Relaxed structures: Fm-3m RbCl(100) on Fm-3m KBr(100)

1 cell of RbCl(100) on 1 of KBr(100), with [01-1] along [011]; the film is strained by −0.1% and −0.1% in the plane and +0.3% along its normal. The learned potential PET-MAD placed the film on the substrate, for up to three pairs of terminations. DFT then relaxed up to 6 Å on each side of the interface, with the rest of the substrate held and the rest of the film rigid, and the same atoms of each slab alone.

The interface (6 Br, 6 Cl, 6 K and 6 Rb atoms), relaxed in r2SCAN+rVV10:
24
Lattice="4.6282 0 0 0 4.6282 0 0 0 50.4" pbc="T T F"
K 2.315 2.314 7.189
Br 0 4.626 7.173
K 0.012 0.008 10.443
Br 2.309 2.313 10.454
Br 0 0 13.724
K 2.314 2.314 13.724
K 0 0 16.997
Br 2.314 2.314 16.997
K 2.348 2.309 20.252
Br 0.034 4.626 20.284
Br 2.36 2.323 23.499
K 0.048 0.003 23.59
Cl 0.091 4.618 26.777
Rb 2.405 2.303 26.871
Rb 0.131 0.001 30.105
Cl 2.439 2.32 30.12
Rb 2.455 2.305 33.393
Cl 0.141 4.619 33.393
Cl 2.455 2.305 36.68
Rb 0.141 4.619 36.68
Rb 2.463 2.312 39.966
Cl 0.145 4.627 39.977
Cl 2.45 2.31 43.227
Rb 0.138 4.623 43.226

The strained slab of Fm-3m RbCl(100) alone (6 Cl and 6 Rb atoms), relaxed in r2SCAN+rVV10:
12
Lattice="4.6282 0 0 0 4.6282 0 0 0 30.24" pbc="T T F"
Rb 2.424 2.309 6.936
Cl 0.11 4.621 6.932
Rb 0.135 0.007 10.186
Cl 2.444 2.32 10.184
Rb 2.455 2.305 13.474
Cl 0.141 4.619 13.474
Cl 2.455 2.305 16.761
Rb 0.141 4.619 16.761
Rb 2.463 2.312 20.047
Cl 0.145 4.627 20.058
Cl 2.45 2.31 23.308
Rb 0.138 4.623 23.307
